Relaxed surfaces of KCuO (I4/mmm)

Miller indices refer to the conventional cell with roughly a = 9.3 Å, c = 5.4 Å. A slab's termination, or an adsorbate's site, needn't be the most stable one. Unless it was free, the lattice is the bulk crystal's, which may come from another functional.

A (110) slab with CO added as an adsorbate (1 C, 8 Cu, 8 K and 9 O atoms), relaxed in r2SCAN with the first 17 atoms held:
26
Lattice="5.4856 0 0 2.7428 6.5394 0 0 0 26.16" pbc="T T F"
K 5.486 2.13 6.492
K 2.743 4.409 6.492
Cu 2.743 0 6.719
O 2.743 1.814 6.746
O 5.486 4.726 6.746
Cu 2.743 1.806 8.566
Cu 5.486 4.733 8.566
Cu 2.743 0 10.395
O 2.743 1.818 10.385
O 5.486 4.721 10.385
K 5.486 2.031 10.584
K 2.743 4.509 10.584
K 2.743 2.031 13.076
K 5.486 4.509 13.076
Cu 0 0 13.265
O 5.486 1.818 13.275
O 2.743 4.721 13.275
Cu 5.34 1.786 15.098
Cu 2.894 4.632 15.055
O 3.052 4.19 16.818
O 5.209 1.849 16.898
K 2.421 1.725 17.184
Cu 5.082 0.123 17.338
C 2.454 4.879 17.789
K 5.102 3.818 18.511
O 2.234 4.23 18.847

A (110) slab with CO added as an adsorbate (1 C, 8 Cu, 8 K and 9 O atoms), relaxed in r2SCAN with the first 17 atoms held:
26
Lattice="5.4856 0 0 2.7428 6.5394 0 0 0 26.16" pbc="T T F"
K 5.486 2.13 6.492
K 2.743 4.409 6.492
Cu 2.743 0 6.719
O 2.743 1.814 6.746
O 5.486 4.726 6.746
Cu 2.743 1.806 8.566
Cu 5.486 4.733 8.566
Cu 2.743 0 10.395
O 2.743 1.818 10.385
O 5.486 4.721 10.385
K 5.486 2.031 10.584
K 2.743 4.509 10.584
K 2.743 2.031 13.076
K 5.486 4.509 13.076
Cu 0 0 13.265
O 5.486 1.818 13.275
O 2.743 4.721 13.275
Cu 5.479 1.805 15.093
Cu 2.736 4.735 15.093
O 5.477 1.834 16.899
O 2.732 4.704 16.899
Cu 5.37 0 17.013
K 2.712 2.111 17.263
K 5.454 4.428 17.262
C 7.15 6.538 18.853
O 7.802 6.535 19.805

A (110) slab (8 Cu, 8 K and 8 O atoms), relaxed in r2SCAN with the first 17 atoms held:
24
Lattice="5.4856 0 0 2.7428 6.5394 0 0 0 26.16" pbc="T T F"
K 5.486 2.13 6.492
K 2.743 4.409 6.492
Cu 2.743 0 6.719
O 2.743 1.814 6.746
O 5.486 4.726 6.746
Cu 2.743 1.806 8.566
Cu 5.486 4.733 8.566
Cu 2.743 0 10.395
O 2.743 1.818 10.385
O 5.486 4.721 10.385
K 5.486 2.031 10.584
K 2.743 4.509 10.584
K 2.743 2.031 13.076
K 5.486 4.509 13.076
Cu 0 0 13.265
O 5.486 1.818 13.275
O 2.743 4.721 13.275
Cu 5.486 1.808 15.095
Cu 2.743 4.731 15.095
O 5.485 1.814 16.915
O 2.742 4.724 16.915
Cu 2.742 6.539 16.938
K 2.742 2.125 17.175
K 5.485 4.413 17.174
